Relaxed crystal structures

UPd2Ge2 (I4/mmm), relaxed in r2SCAN:
{"group": "I4/mmm", "cell": {"a": 4.209, "c": 10.454}, "sites": [["U", "2a", 0, 0, 0], ["Pd", "4d", 0, 0.5, 0.25], ["Ge", "4e", 0, 0, 0.3831]]}

NpPd2Ge2 (I4/mmm), no spin, relaxed in r2SCAN:
{"group": "I4/mmm", "cell": {"a": 4.257, "c": 9.977}, "sites": [["Np", "2a", 0, 0, 0], ["Pd", "4d", 0, 0.5, 0.25], ["Ge", "4e", 0, 0, 0.3806]]}

U2IrGe2 (C2/m), relaxed in r2SCAN:
{"group": "C2/m", "cell": {"a": 10.426, "b": 4.323, "c": 10.53, "beta": 117.04}, "sites": [["U", "4i", 0.015, 0, 0.3307], ["U", "4i", 0.1934, 0, 0.1251], ["Ir", "4i", 0.2696, 0, 0.6716], ["Ge", "4i", 0.3567, 0, 0.4523], ["Ge", "4i", 0.4773, 0, 0.113]]}

U2IrGe2 (C2/m), no spin, relaxed in r2SCAN:
{"group": "C2/m", "cell": {"a": 10.055, "b": 4.27, "c": 10.629, "beta": 120.17}, "sites": [["U", "4i", -0.0041, 0, 0.3306], ["U", "4i", 0.1331, 0, 0.0996], ["Ir", "4i", 0.2862, 0, 0.6693], ["Ge", "4i", 0.3526, 0, 0.4462], ["Ge", "4i", 0.433, 0, 0.1182]]}

NpPd2Ge2 (P4/nmm), relaxed in r2SCAN:
{"group": "P4/nmm", "origin": 2, "cell": {"a": 4.288, "c": 10.205}, "sites": [["Np", "2c", 0.25, 0.25, 0.7485], ["Pd", "2a", 0.75, 0.25, 0], ["Pd", "2c", 0.25, 0.25, 0.3727], ["Ge", "2b", 0.75, 0.25, 0.5], ["Ge", "2c", 0.25, 0.25, 0.1328]]}

Np2SnGe2 (P4/mbm), relaxed in r2SCAN:
{"group": "P4/mbm", "cell": {"a": 7.378, "c": 4.357}, "sites": [["Np", "4h", 0.1809, 0.6809, 0.5], ["Sn", "2a", 0, 0, 0], ["Ge", "4g", 0.3797, 0.8797, 0]]}

NpRu2Ge2 (I4/mmm), relaxed in r2SCAN:
{"group": "I4/mmm", "cell": {"a": 4.263, "c": 9.856}, "sites": [["Np", "2a", 0, 0, 0], ["Ru", "4d", 0, 0.5, 0.25], ["Ge", "4e", 0, 0, 0.3686]]}
